Relaxed surfaces of K7Th6F31 (R3)

Miller indices refer to the conventional cell with roughly a = 15.3 Å, c = 10.5 Å. A slab's termination, or an adsorbate's site, needn't be the most stable one. Unless it was free, the lattice is the bulk crystal's, which may come from another functional.

A (11-20) slab (62 F, 14 K and 12 Th atoms), relaxed in r2SCAN with the first 42 atoms held:
88
Lattice="9.5073 0 0 3.8775 9.7754 0 0 0 31.4945" pbc="T T F"
F 4.111 2.722 12.341
F 4.883 6.853 12.514
Th 5.73 8.935 12.565
F 11.191 8.831 12.728
F 9.614 0.87 12.891
F 6.669 1.708 13.12
K 10.566 3.493 13.061
F 11.329 6.052 13.358
F 8.704 5.338 13.731
Th 9.565 7.414 13.688
F 7.201 7.616 13.84
F 2.873 0.817 13.902
F 5.625 4.148 14.324
Th 4.801 2.076 14.514
F 4.774 8.652 14.586
F 9.196 9.558 14.717
K 3.923 6.128 14.937
F 2.993 3.496 15.093
K 8.549 0.522 15.463
F 9.877 2.856 15.518
F 11.223 7.774 15.477
F 6.442 2.116 16.031
F 8.82 7.023 15.976
K 7.767 4.471 16.053
F 3.72 1.504 16.538
K 6.659 8.681 16.533
F 10.84 5.199 16.831
F 5.823 6.132 16.859
F 1.081 0.819 17.216
Th 1.859 2.928 17.208
F 3.899 4.117 17.675
Th 10.424 7.389 17.676
F 11.398 9.4 17.773
F 3.203 6.854 18
F 9.227 3.042 18.175
F 8.738 8.748 18.225
K 5.661 1.535 18.529
F 6.723 4.084 18.6
F 8.928 5.893 18.723
Th 5.068 5.742 18.925
F 5.735 7.876 19.018
F 2.785 1.826 19.099
F 7.168 7.713 7.84
F 4.744 3.137 8.02
K 5.831 5.413 8.04
F 2.094 2.313 8.463
F 10.104 6.63 8.546
K 5.294 9.649 8.623
K 9.582 3.872 9.113
F 4.134 0.282 9.184
F 8.79 1.271 9.26
Th 8.568 7.802 9.615
F 7.739 5.661 9.669
Th 3.774 2.578 9.935
F 10.585 9.012 10.02
F 4.644 4.7 10.187
F 6.042 2.026 10.436
F 6.37 7.916 10.484
F 2.095 3.949 10.658
F 3.909 8.948 10.924
K 2.783 6.467 10.957
F 2.274 0.963 11.051
Th 7.881 0.873 11.251
F 8.557 3.009 11.4
F 9.573 6.671 11.423
F 8.312 8.865 11.936
K 6.628 4.807 11.996
F 1.623 4.087 19.6
K 3.905 9.77 19.628
F 10.814 7.635 19.957
F 7.637 1.921 20.154
F 4.534 3.763 20.241
Th 8.477 4.04 20.255
F 6.802 5.777 20.503
F 3.765 6.44 20.749
K 7.742 8.212 20.818
Th 2.782 2.675 21.275
F 2.319 0.519 21.366
F 9.986 2.595 21.442
F 9.561 5.706 21.532
F 12.484 8.94 21.962
F 7.534 3.705 22.171
Th 11.439 6.994 22.17
F 4.491 1.926 22.397
F 2.466 4.604 22.462
F 9.777 8.445 22.471
K 6.996 1.205 22.679
F 11.832 7.007 24.246

A (4-3-11) slab (93 F, 21 K and 18 Th atoms), relaxed in r2SCAN with the first 51 atoms held:
132
Lattice="11.2807 0 0 3.8493 18.1681 0 0 0 27.2946" pbc="T T F"
F 10.661 9.29 11.949
F 9.682 12.135 11.857
F 3.605 13.097 11.888
F 12.266 14.384 11.882
F 2.001 8.431 11.982
F 4.157 10.31 11.996
F 12.208 11.836 12.258
F 8.964 6.16 12.543
F 9.832 1.929 12.731
F 5.533 3.132 12.669
F 1.395 4.379 12.744
F 4.636 7.639 12.942
F 6.916 14.584 12.905
F 10.156 17.44 12.858
F 14.418 15.701 12.963
F 0.726 0.127 13.147
F 2.944 2.01 13.091
F 8.184 10.174 13.054
F 7.295 17.466 13.121
Th 5.05 0.99 13.549
Th 5.4 16.114 13.512
K 8.049 3.845 13.615
K 6.348 12.057 13.601
Th 0.714 2.465 13.718
K 3.847 5.082 13.66
K 11.316 6.503 13.67
K 7.202 7.823 13.703
Th 10.245 10.805 13.711
K 9.477 14.959 13.709
Th 13.477 13.603 13.773
K 12.739 17.719 13.821
Th 3.253 9.144 13.851
F 12.287 9.691 14.329
F 3.123 11.488 14.265
F 4.55 14.064 14.346
F 7.069 1.468 14.377
F 10.555 4.027 14.453
F 8.876 12.403 14.501
F 12.096 15.233 14.473
F 2.468 7.198 14.619
F 9.73 8.585 14.652
F 5.385 9.679 14.737
F 11.6 12.507 14.669
F 6.257 5.518 14.751
F 10.577 1.439 15.327
F 4.5 2.401 15.359
F 1.88 3.687 15.353
F 4.125 16.762 15.419
F 6.745 15.903 15.453
F 8.902 17.782 15.466
F 1.823 1.14 15.729
F 11.738 8.63 7.845
F 5.945 2.339 8.396
F 8.596 0.642 8.763
F 11.036 2.755 8.82
F 7.109 5.032 9.017
F 5.384 10.163 9.137
F 9.186 12.812 9.145
F 4.777 13.543 9.108
F 11.723 14.943 9.122
F 2.122 7.044 9.537
F 9.498 8.117 9.474
F 13.331 12.693 9.59
F 2.588 9.932 9.704
F 11.097 10.836 9.708
F 3.931 18.157 9.699
F 3.503 2.785 9.795
Th 11.898 8.615 9.942
K 1.527 4.464 10.007
Th 4.118 11.689 10.1
K 14.26 15.748 10.072
K 10.717 17.314 10.129
Th 5.623 3.349 10.229
K 8.085 10.339 10.185
K 7.189 14.286 10.228
Th 9.87 1.573 10.256
K 4.532 7.715 10.261
Th 11.076 13.16 10.255
K 2.441 0.535 10.43
Th 8.614 6.118 10.387
F 9.553 4.073 10.603
F 4.355 5.162 10.667
F 10.99 6.499 10.713
F 7.571 2.208 10.874
F 7.171 7.75 10.868
F 6.172 12.036 10.995
F 9.672 14.8 11.015
F 5.029 1.051 11.195
F 5.447 16.15 11.275
F 12.98 17.794 11.254
F 0.708 2.214 11.379
F 6.968 4.96 11.513
F 13.66 13.679 16.046
F 3.246 9.384 16.181
F 10.197 10.643 16.198
F 6.08 11.979 16.185
F 9.361 15.047 16.42
F 3.982 5.017 16.461
F 11.079 6.63 16.503
F 12.869 17.734 16.457
F 7.779 3.78 16.619
F 8.307 6.551 16.627
F 7.69 9.365 16.58
F 5.527 7.554 16.672
K 12.842 11.223 16.889
Th 6.269 5.41 16.996
Th 9.78 8.405 17.015
K 10.368 4.153 17.139
K 8.376 12.52 17.129
K 11.985 15.476 17.118
Th 11.129 0.087 17.164
K 7.192 1.303 17.22
Th 3.064 2.851 17.152
Th 5.416 10.02 17.241
K 4.714 14.057 17.237
Th 8.001 16.622 17.288
K 2.422 7.168 17.459
F 4.026 0.804 17.789
F 11.787 9.023 17.767
F 3.924 11.61 17.799
F 5.779 17.175 17.764
F 5.196 3.345 17.94
F 9.812 1.594 18.118
F 1.277 1.767 18.175
F 1.936 4.424 18.161
F 14.42 16.396 18.219
F 7.285 14.781 18.254
F 9.941 17.043 18.262
F 6.823 10.937 18.64
F 4.308 8.84 18.699
F 9.213 8.15 19.031
F 6.573 5.767 19.052

A (02-21) slab (62 F, 14 K and 12 Th atoms), relaxed in r2SCAN with the first 33 atoms held:
88
Lattice="11.2807 0 0 -0.8955 11.2451 0 0 0 28.1854" pbc="T T F"
F 6.427 6.955 11.991
F 0.651 2.005 12.147
K 8.993 7.729 12.109
F 1.596 4.646 12.181
Th 10.523 3.941 12.391
F 3.22 0.743 12.64
Th 0.305 11.041 12.77
F 6.728 1.613 13.026
F 4.259 8.342 13.033
F 10.755 6.027 13.211
K 1.826 7.2 13.319
F 7.262 10.343 13.417
F 9.254 1.872 13.454
F 8.647 4.358 13.744
K 3.394 3.198 13.757
F 5.922 4.162 13.777
F 1.562 9.753 14.1
F 9.981 10.006 14.175
K 4.145 10.75 14.206
F 0.17 3.598 14.535
K 5.638 6.654 14.63
F 8.048 7.829 14.639
F 1.203 1.052 14.768
F 3.186 5.541 14.935
Th 7.292 2.827 14.958
F 5.231 1.98 15.294
Th 8.087 9.858 15.575
F 7.707 0.623 15.695
F 5.824 9.193 15.75
K 9.84 6.145 15.759
F 1.066 6.99 15.907
F 7.324 5 16.062
F 9.334 2.978 16.223
F 1.729 8.654 7.53
F 2.032 5.161 7.959
K 8.282 9.167 8.003
F -0.627 10.302 8.192
K 0.023 1.548 9.152
F 2.403 2.589 9.219
F 4.348 6.243 9.356
Th 0.701 8.918 9.357
F 10 7.946 9.491
F 6.463 8.313 9.496
F 7.872 11.158 9.491
Th 2.499 4.714 9.987
K 4.251 1.031 10.234
F 0.213 4.049 10.174
F 1.509 6.916 10.201
F 2.979 9.29 10.162
F 6.735 1.777 10.369
F 0.864 11.058 10.411
F 9.403 2.395 10.885
Th 4.792 7.955 10.895
F 4.188 3.542 10.965
K 6.605 4.365 11.247
F 9.078 5.148 11.208
F 5.483 10.275 11.267
Th 8.176 0.553 11.529
F 9.49 10.907 11.633
F 3.656 6.15 11.73
F 0.255 8.908 11.746
F 10.306 0.371 16.478
F 2.454 3.371 16.498
Th 0.319 2.344 16.587
F 4.324 7.215 16.626
F 9.658 8.747 16.653
K 0.869 9.563 16.775
F 3.402 10.28 16.753
F 0.315 4.644 17.143
Th 2.546 5.778 17.111
F 6.749 2.839 17.336
F 1.736 0.907 17.519
K 4.259 1.664 17.69
F 4.629 4.728 17.7
F 7.208 9.895 17.754
Th 4.868 9.086 18.031
F 6.412 7.245 18.168
F 2.613 7.916 18.2
F 8.944 5.893 18.307
Th 6.915 4.995 18.457
F 10.795 2.332 18.64
K 8.34 1.137 18.71
F 5.046 11.221 18.723
F 1.966 5.177 19.138
F 8.223 3.586 19.595
K 10.721 4.669 19.738
F 4.693 8.703 20.094
F 5.956 5.182 20.327

A (10-11) slab (62 F, 14 K and 12 Th atoms), relaxed in r2SCAN with the first 43 atoms held:
88
Lattice="9.5073 0 0 -2.8149 9.081 0 0 0 31.9819" pbc="T T F"
F 1.716 7.65 12.165
Th 5.068 3.651 12.308
F -0.579 3.902 12.327
F 4.774 8.874 12.425
F 3.203 5.028 12.747
Th 0.916 5.59 13.023
F 6.799 2.294 13.193
F 2.503 0.169 13.26
K 6.659 7.248 13.498
F 0.058 1.413 13.692
F 3.854 2.552 14.022
F 5.735 4.72 14.156
K 2.919 9.02 14.285
F 1.296 3.755 14.458
F -0.77 5.858 14.465
F 1.891 6.591 14.771
Th 1.986 1.575 15.084
K 7.751 3.563 15.495
F 4.958 7.702 15.478
F -1.91 8.642 15.69
F 3.627 0.318 15.933
K 3.87 5.251 16.049
F 7.062 1.149 16.281
F 0.178 1.852 16.592
F 2.811 2.851 16.727
K 0.031 6.981 16.788
F 6.663 6.657 17.34
Th 5.736 8.845 17.251
F 5.889 3.991 17.41
F -0.993 4.69 17.811
K 4.952 1.567 17.929
F 3.597 8.09 17.867
F 2.068 5.832 18.033
F 1.084 0.01 18.504
K 1.108 3.4 18.726
F 8.025 1.303 18.962
F 1.093 8.293 18.974
Th 6.75 5.145 19.137
F 4.386 5.125 19.39
F 5.49 7.45 19.491
F 3.009 1.782 19.764
F -1.131 6.716 19.814
Th 2.915 6.909 19.815
F 3.282 3.344 7.604
F 0.493 4.681 7.975
K 6.667 8.851 8.264
F 5.688 6.705 8.62
K 5.361 1.836 8.721
F 2.417 1.28 9.095
Th 1.841 3.55 9.217
F -0.745 7.684 9.233
F -0.217 2.492 9.445
K 7.618 5.428 9.513
F 1.84 8.608 9.588
F 7.51 0.628 9.844
F 3.917 3.96 10.228
K 3.982 7.178 10.394
F 6.741 3.077 10.696
F 1.401 5.308 10.65
Th 0.079 8.855 10.908
F -2.297 9.045 11.045
F 1.566 2.419 11.347
F 4.4 1.554 11.4
F 5.845 5.581 11.544
Th 8.51 1.651 11.617
F -0.719 6.799 11.805
F 6.024 3.016 20.019
F -1.086 3.861 20.319
F 6.123 0.062 20.541
Th -0.568 8.931 20.606
F 1.951 5.049 20.693
F 0.442 1.285 20.894
Th 7.661 1.79 21.301
F 6.435 5.423 21.483
F 1.172 7.514 21.453
K 3.9 3.4 21.795
F 3.874 6.702 21.928
F -1.802 7.806 22.213
F 3.101 0.853 22.38
K -0.189 5.342 22.405
F 5.927 1.971 22.646
F 5.233 8.979 22.582
F -0.867 2.934 22.864
Th 5.792 6.755 23.348
K 2.407 8.798 23.574
F 4.836 4.858 23.756
F -1.902 6.152 24.381
F 4.429 7.608 24.823
